Relaxed structures from a DFT study of the etch step *Ga + *OH + HI(g) → *Ga-I + H2O(g) (HI turning OH into H2O) on GaN(10-10), with one OH on each top Ga and one H on each top N

They can include metastable forms, forms that only their symmetry keeps from distorting, and reference structures, such as a clean host or a free molecule. Many lattices were held, and may come from another functional. Learned potentials proposed many of the starting structures, and made any amorphous part.

A slab (48 Ga, 25 H, 1 I, 48 N and 12 O atoms), relaxed in r2SCAN+rVV10 with the first 66 atoms held:
134
Lattice="10.8451 0 0 -4.9375 9.0948 0 0 0 27.5" pbc="T T F"
H 3.904 1.335 6
H 6.695 2.85 6.001
H -1.358 4.366 6.001
H 1.434 5.881 6
H 4.227 7.397 6
H -3.826 8.913 6
O 1.875 0.175 6.474
O 4.667 1.692 6.474
O 7.458 3.207 6.474
O -0.595 4.723 6.474
O 2.197 6.238 6.474
O 4.99 7.754 6.474
H 8.355 1.286 7.27
H 0.302 2.801 7.27
H 3.094 4.317 7.27
H 5.886 5.833 7.27
H -2.167 7.349 7.27
H 0.626 8.865 7.27
Ga 1.416 0.73 8.147
Ga 4.208 2.245 8.147
Ga 7 3.761 8.147
Ga -1.053 5.277 8.147
Ga 1.739 6.793 8.147
Ga 4.531 8.308 8.147
N 8.535 0.926 8.213
N 0.482 2.442 8.213
N 3.275 3.957 8.213
N 6.067 5.473 8.213
N -1.986 6.989 8.213
N 0.806 8.505 8.213
Ga 6.812 0.773 9.089
N 3.098 0.956 9.089
Ga -1.241 2.288 9.089
N 5.89 2.471 9.089
Ga 1.551 3.804 9.089
N -2.163 3.987 9.089
Ga 4.343 5.32 9.089
N 0.629 5.503 9.089
Ga -3.71 6.836 9.089
N 3.421 7.019 9.089
Ga -0.918 8.352 9.089
N -4.632 8.535 9.089
Ga 0.002 0.001 10.917
N 7.124 0.199 10.915
Ga 2.794 1.516 10.917
N -0.929 1.715 10.915
Ga 5.586 3.032 10.918
N 1.863 3.231 10.915
Ga -2.467 4.548 10.918
N 4.656 4.747 10.915
Ga 0.325 6.064 10.917
N -3.397 6.262 10.915
Ga 3.117 7.58 10.917
N -0.605 7.778 10.915
Ga 5.424 0.001 11.837
N 1.702 0.199 11.839
Ga 8.216 1.518 11.838
N 4.494 1.715 11.839
Ga 0.163 3.033 11.837
N 7.285 3.231 11.841
Ga 2.955 4.549 11.837
N -0.767 4.746 11.839
Ga 5.747 6.064 11.838
N 2.025 6.262 11.839
Ga -2.306 7.58 11.837
N 4.817 7.778 11.839
Ga 1.399 0.758 13.677
N 8.522 0.957 13.667
Ga 4.185 2.274 13.678
N 0.469 2.472 13.67
Ga 6.982 3.791 13.674
N 3.253 3.986 13.672
Ga -1.07 5.306 13.675
N 6.051 5.504 13.665
Ga 1.717 6.823 13.675
N -1.997 7.023 13.675
Ga 4.515 8.338 13.673
N 0.783 8.534 13.677
Ga 6.821 0.762 14.577
N 3.097 0.955 14.613
Ga -1.232 2.278 14.589
N 5.889 2.473 14.599
Ga 1.556 3.786 14.605
N -2.163 3.988 14.597
Ga 4.351 5.305 14.585
N 0.627 5.507 14.608
Ga -3.706 6.826 14.588
N 3.42 7.02 14.594
Ga -0.915 8.335 14.612
N -4.635 8.539 14.6
Ga -0.002 0.018 16.434
N 7.131 0.2 16.408
Ga 2.778 1.527 16.448
N -0.928 1.716 16.417
Ga 5.579 3.063 16.426
N 1.855 3.225 16.439
Ga -2.471 4.574 16.425
N 4.654 4.751 16.408
Ga 0.317 6.069 16.44
N -3.397 6.265 16.402
Ga 3.12 7.591 16.418
N -0.603 7.776 16.474
Ga 5.438 0.013 17.306
N 1.713 0.161 17.313
Ga 8.236 1.509 17.33
N 4.515 1.701 17.305
N 7.306 3.209 17.302
N -0.752 4.717 17.312
N 2.045 6.241 17.299
N 4.836 7.746 17.303
Ga 0.172 3.003 17.397
Ga 2.979 4.517 17.364
Ga 5.769 6.028 17.362
Ga -2.318 7.541 17.412
H 7.093 3.562 18.244
H 1.557 0.493 18.276
H 4.299 1.982 18.274
H -0.975 5.074 18.252
H 1.891 6.528 18.269
H 4.646 8.075 18.256
O 8.34 0.76 19.017
O 0.217 2.246 19.049
O 5.978 5.305 19.019
O -2.186 6.64 18.995
O 3.144 3.897 19.052
O 1.15 8.65 19.077
H 6.962 0.046 19.277
H 6.752 5.711 19.442
H 3.901 4.268 19.526
H 9.001 1.177 19.589
H 0.961 2.526 19.601
H -1.972 7.258 19.719
H 0.437 8.901 19.76
I 3.402 0.521 20.606

A slab (48 Ga, 23 H, 1 I, 48 N and 11 O atoms), relaxed in r2SCAN+rVV10 with the first 66 atoms held:
131
Lattice="10.8451 0 0 -4.9375 9.0948 0 0 0 27.5" pbc="T T F"
H 3.904 1.335 6
H 6.695 2.85 6.001
H -1.358 4.366 6.001
H 1.434 5.881 6
H 4.227 7.397 6
H -3.826 8.913 6
O 1.875 0.175 6.474
O 4.667 1.692 6.474
O 7.458 3.207 6.474
O -0.595 4.723 6.474
O 2.197 6.238 6.474
O 4.99 7.754 6.474
H 8.355 1.286 7.27
H 0.302 2.801 7.27
H 3.094 4.317 7.27
H 5.886 5.833 7.27
H -2.167 7.349 7.27
H 0.626 8.865 7.27
Ga 1.416 0.73 8.147
Ga 4.208 2.245 8.147
Ga 7 3.761 8.147
Ga -1.053 5.277 8.147
Ga 1.739 6.793 8.147
Ga 4.531 8.308 8.147
N 8.535 0.926 8.213
N 0.482 2.442 8.213
N 3.275 3.957 8.213
N 6.067 5.473 8.213
N -1.986 6.989 8.213
N 0.806 8.505 8.213
Ga 6.812 0.773 9.089
N 3.098 0.956 9.089
Ga -1.241 2.288 9.089
N 5.89 2.471 9.089
Ga 1.551 3.804 9.089
N -2.163 3.987 9.089
Ga 4.343 5.32 9.089
N 0.629 5.503 9.089
Ga -3.71 6.836 9.089
N 3.421 7.019 9.089
Ga -0.918 8.352 9.089
N -4.632 8.535 9.089
Ga 0.002 0.001 10.917
N 7.124 0.199 10.915
Ga 2.794 1.516 10.917
N -0.929 1.715 10.915
Ga 5.586 3.032 10.918
N 1.863 3.231 10.915
Ga -2.467 4.548 10.918
N 4.656 4.747 10.915
Ga 0.325 6.064 10.917
N -3.397 6.262 10.915
Ga 3.117 7.58 10.917
N -0.605 7.778 10.915
Ga 5.424 0.001 11.837
N 1.702 0.199 11.839
Ga 8.216 1.518 11.838
N 4.494 1.715 11.839
Ga 0.163 3.033 11.837
N 7.285 3.231 11.841
Ga 2.955 4.549 11.837
N -0.767 4.746 11.839
Ga 5.747 6.064 11.838
N 2.025 6.262 11.839
Ga -2.306 7.58 11.837
N 4.817 7.778 11.839
Ga 1.398 0.757 13.674
N 8.521 0.957 13.668
Ga 4.193 2.277 13.674
N 0.469 2.473 13.664
Ga 6.981 3.789 13.677
N 3.262 3.988 13.664
Ga -1.071 5.308 13.676
N 6.054 5.504 13.674
Ga 1.722 6.827 13.676
N -2.005 7.019 13.678
Ga 4.513 8.336 13.674
N 0.791 8.538 13.679
Ga 6.828 0.76 14.606
N 3.102 0.954 14.594
Ga -1.234 2.281 14.585
N 5.891 2.471 14.604
Ga 1.561 3.794 14.581
N -2.167 3.995 14.607
Ga 4.35 5.304 14.591
N 0.627 5.509 14.602
Ga 7.14 6.818 14.605
N 3.422 7.02 14.601
Ga -0.909 8.335 14.598
N -4.63 8.53 14.597
Ga 10.824 0.02 16.417
N 7.138 0.206 16.438
Ga 2.793 1.542 16.413
N -0.922 1.724 16.398
Ga 5.584 3.043 16.435
N 1.875 3.236 16.399
Ga 8.371 4.551 16.441
N 4.655 4.738 16.412
Ga 0.327 6.078 16.435
Ga 3.113 7.597 16.433
N -0.614 7.774 16.445
N 7.443 6.257 16.461
N 1.707 0.191 17.283
N 4.509 1.68 17.314
Ga 0.198 2.991 17.339
N 7.305 3.194 17.324
N -0.74 4.707 17.303
N 2.049 6.23 17.307
N 4.837 7.753 17.313
Ga 8.257 1.483 17.405
Ga 2.971 4.514 17.365
Ga 5.73 6.029 17.384
Ga -2.311 7.584 17.359
Ga 0.519 9.073 17.39
H 1.504 0.548 18.225
H 4.29 2.049 18.249
H 1.86 6.607 18.246
H 4.628 8.142 18.245
H 7.091 3.538 18.267
H -0.894 4.992 18.275
O 8.765 0.874 19.036
O 0.482 2.337 19.021
O 3.151 3.777 19.028
O 5.764 5.219 19.028
O 1.058 8.418 18.993
H 9.544 1.361 19.351
H 1.231 2.787 19.444
H 3.882 4.216 19.49
H 6.278 5.699 19.689
H 0.371 8.353 19.665
I -2.109 7.039 19.875

A slab (48 Ga, 23 H, 1 I, 48 N and 11 O atoms), relaxed in r2SCAN+rVV10 with the first 66 atoms held:
131
Lattice="10.8451 0 0 -4.9375 9.0948 0 0 0 27.5" pbc="T T F"
H 3.904 1.335 6
H 6.695 2.85 6.001
H -1.358 4.366 6.001
H 1.434 5.881 6
H 4.227 7.397 6
H -3.826 8.913 6
O 1.875 0.175 6.474
O 4.667 1.692 6.474
O 7.458 3.207 6.474
O -0.595 4.723 6.474
O 2.197 6.238 6.474
O 4.99 7.754 6.474
H 8.355 1.286 7.27
H 0.302 2.801 7.27
H 3.094 4.317 7.27
H 5.886 5.833 7.27
H -2.167 7.349 7.27
H 0.626 8.865 7.27
Ga 1.416 0.73 8.147
Ga 4.208 2.245 8.147
Ga 7 3.761 8.147
Ga -1.053 5.277 8.147
Ga 1.739 6.793 8.147
Ga 4.531 8.308 8.147
N 8.535 0.926 8.213
N 0.482 2.442 8.213
N 3.275 3.957 8.213
N 6.067 5.473 8.213
N -1.986 6.989 8.213
N 0.806 8.505 8.213
Ga 6.812 0.773 9.089
N 3.098 0.956 9.089
Ga -1.241 2.288 9.089
N 5.89 2.471 9.089
Ga 1.551 3.804 9.089
N -2.163 3.987 9.089
Ga 4.343 5.32 9.089
N 0.629 5.503 9.089
Ga -3.71 6.836 9.089
N 3.421 7.019 9.089
Ga -0.918 8.352 9.089
N -4.632 8.535 9.089
Ga 0.002 0.001 10.917
N 7.124 0.199 10.915
Ga 2.794 1.516 10.917
N -0.929 1.715 10.915
Ga 5.586 3.032 10.918
N 1.863 3.231 10.915
Ga -2.467 4.548 10.918
N 4.656 4.747 10.915
Ga 0.325 6.064 10.917
N -3.397 6.262 10.915
Ga 3.117 7.58 10.917
N -0.605 7.778 10.915
Ga 5.424 0.001 11.837
N 1.702 0.199 11.839
Ga 8.216 1.518 11.838
N 4.494 1.715 11.839
Ga 0.163 3.033 11.837
N 7.285 3.231 11.841
Ga 2.955 4.549 11.837
N -0.767 4.746 11.839
Ga 5.747 6.064 11.838
N 2.025 6.262 11.839
Ga -2.306 7.58 11.837
N 4.817 7.778 11.839
Ga 1.4 0.757 13.675
N 8.524 0.958 13.664
Ga 4.189 2.276 13.674
N 0.469 2.472 13.667
Ga 6.981 3.79 13.676
N 3.258 3.987 13.665
Ga -1.07 5.309 13.676
N 6.054 5.505 13.674
Ga 1.72 6.825 13.675
N -2.002 7.022 13.682
Ga 4.513 8.336 13.673
N 0.787 8.535 13.675
Ga 6.824 0.761 14.588
N 3.102 0.953 14.6
Ga -1.234 2.279 14.585
N 5.889 2.473 14.599
Ga 1.56 3.791 14.589
N -2.165 3.994 14.605
Ga 4.349 5.303 14.589
N 0.628 5.508 14.605
Ga -3.703 6.82 14.606
N 3.422 7.018 14.596
Ga -0.906 8.335 14.612
N -4.631 8.532 14.598
Ga 10.832 0.016 16.419
N 7.137 0.205 16.405
Ga 2.798 1.537 16.423
N -0.925 1.716 16.408
Ga 5.577 3.045 16.429
N 1.87 3.23 16.41
Ga -2.472 4.561 16.436
N 4.649 4.739 16.41
Ga 0.326 6.077 16.438
Ga 3.11 7.596 16.424
N -3.398 6.263 16.459
N -0.605 7.777 16.467
N 1.71 0.189 17.291
N 4.517 1.679 17.314
Ga 0.192 2.989 17.35
N 7.302 3.202 17.309
N -0.74 4.704 17.303
N 2.05 6.232 17.309
N 4.837 7.749 17.308
Ga 8.238 1.491 17.354
Ga 2.969 4.514 17.371
Ga 5.737 6.022 17.379
Ga -2.305 7.579 17.388
Ga 0.533 9.07 17.403
H 1.503 0.543 18.233
H 1.854 6.607 18.247
H 4.626 8.11 18.246
H 4.3 2.04 18.252
H 7.09 3.536 18.256
H -0.901 4.998 18.272
O 8.52 0.815 19.03
O 0.399 2.3 19.029
O 3.144 3.778 19.032
O 5.763 5.222 19.026
O 1.009 8.442 19.038
H 1.785 8.922 19.372
H 9.25 1.272 19.474
H 1.127 2.738 19.495
H 3.876 4.211 19.497
H 6.336 5.676 19.658
I -2.093 7.002 19.869

A slab (48 Ga, 23 H, 1 I, 48 N and 11 O atoms), relaxed in r2SCAN+rVV10 with the first 66 atoms held:
131
Lattice="10.8451 0 0 -4.9375 9.0948 0 0 0 27.5" pbc="T T F"
H 3.904 1.335 6
H 6.695 2.85 6.001
H -1.358 4.366 6.001
H 1.434 5.881 6
H 4.227 7.397 6
H -3.826 8.913 6
O 1.875 0.175 6.474
O 4.667 1.692 6.474
O 7.458 3.207 6.474
O -0.595 4.723 6.474
O 2.197 6.238 6.474
O 4.99 7.754 6.474
H 8.355 1.286 7.27
H 0.302 2.801 7.27
H 3.094 4.317 7.27
H 5.886 5.833 7.27
H -2.167 7.349 7.27
H 0.626 8.865 7.27
Ga 1.416 0.73 8.147
Ga 4.208 2.245 8.147
Ga 7 3.761 8.147
Ga -1.053 5.277 8.147
Ga 1.739 6.793 8.147
Ga 4.531 8.308 8.147
N 8.535 0.926 8.213
N 0.482 2.442 8.213
N 3.275 3.957 8.213
N 6.067 5.473 8.213
N -1.986 6.989 8.213
N 0.806 8.505 8.213
Ga 6.812 0.773 9.089
N 3.098 0.956 9.089
Ga -1.241 2.288 9.089
N 5.89 2.471 9.089
Ga 1.551 3.804 9.089
N -2.163 3.987 9.089
Ga 4.343 5.32 9.089
N 0.629 5.503 9.089
Ga -3.71 6.836 9.089
N 3.421 7.019 9.089
Ga -0.918 8.352 9.089
N -4.632 8.535 9.089
Ga 0.002 0.001 10.917
N 7.124 0.199 10.915
Ga 2.794 1.516 10.917
N -0.929 1.715 10.915
Ga 5.586 3.032 10.918
N 1.863 3.231 10.915
Ga -2.467 4.548 10.918
N 4.656 4.747 10.915
Ga 0.325 6.064 10.917
N -3.397 6.262 10.915
Ga 3.117 7.58 10.917
N -0.605 7.778 10.915
Ga 5.424 0.001 11.837
N 1.702 0.199 11.839
Ga 8.216 1.518 11.838
N 4.494 1.715 11.839
Ga 0.163 3.033 11.837
N 7.285 3.231 11.841
Ga 2.955 4.549 11.837
N -0.767 4.746 11.839
Ga 5.747 6.064 11.838
N 2.025 6.262 11.839
Ga -2.306 7.58 11.837
N 4.817 7.778 11.839
Ga 1.397 0.757 13.673
N 8.516 0.955 13.675
Ga 4.19 2.275 13.677
N 0.469 2.473 13.664
Ga 6.982 3.788 13.675
N 3.26 3.988 13.667
Ga -1.072 5.307 13.675
N 6.05 5.502 13.665
Ga 1.719 6.826 13.676
N -2 7.021 13.674
Ga 4.512 8.337 13.675
N 0.789 8.538 13.682
Ga 6.823 0.756 14.612
N 3.097 0.952 14.598
Ga -1.232 2.28 14.587
N 5.893 2.469 14.601
Ga 1.559 3.792 14.586
N -2.164 3.99 14.599
Ga 4.351 5.308 14.589
N 0.626 5.508 14.605
Ga 7.138 6.822 14.588
N 3.418 7.024 14.604
Ga -0.911 8.334 14.606
N -4.633 8.536 14.597
Ga 10.834 0.018 16.425
Ga 2.773 1.529 16.419
N -0.92 1.723 16.405
Ga 5.588 3.054 16.424
N 1.864 3.23 16.409
Ga 8.366 4.561 16.429
N 4.66 4.746 16.41
Ga 0.317 6.074 16.436
N 7.439 6.257 16.409
Ga 3.115 7.593 16.437
N 7.122 0.199 16.468
N -0.609 7.778 16.459
N 1.715 0.17 17.308
N 4.497 1.705 17.292
N 7.306 3.196 17.316
Ga 2.982 4.503 17.349
N -0.754 4.717 17.311
N 2.05 6.219 17.3
N 4.836 7.75 17.308
Ga 5.42 0.001 17.388
Ga 8.258 1.494 17.402
Ga 0.182 3.005 17.357
Ga 5.757 6.033 17.369
Ga -2.321 7.54 17.379
H 1.505 0.533 18.247
H 4.291 2.06 18.234
H 4.641 8.126 18.246
H 7.091 3.558 18.254
H -0.967 5.054 18.257
H 1.89 6.512 18.27
O 8.739 0.861 19.035
O 0.47 2.33 19.032
O 3.198 3.824 19.031
O 5.941 5.304 19.032
O -2.291 6.741 19.027
H 9.511 1.343 19.373
H 1.2 2.788 19.475
H 3.926 4.269 19.49
H 6.681 5.737 19.486
H -1.712 7.192 19.656
I 0.704 8.509 19.868
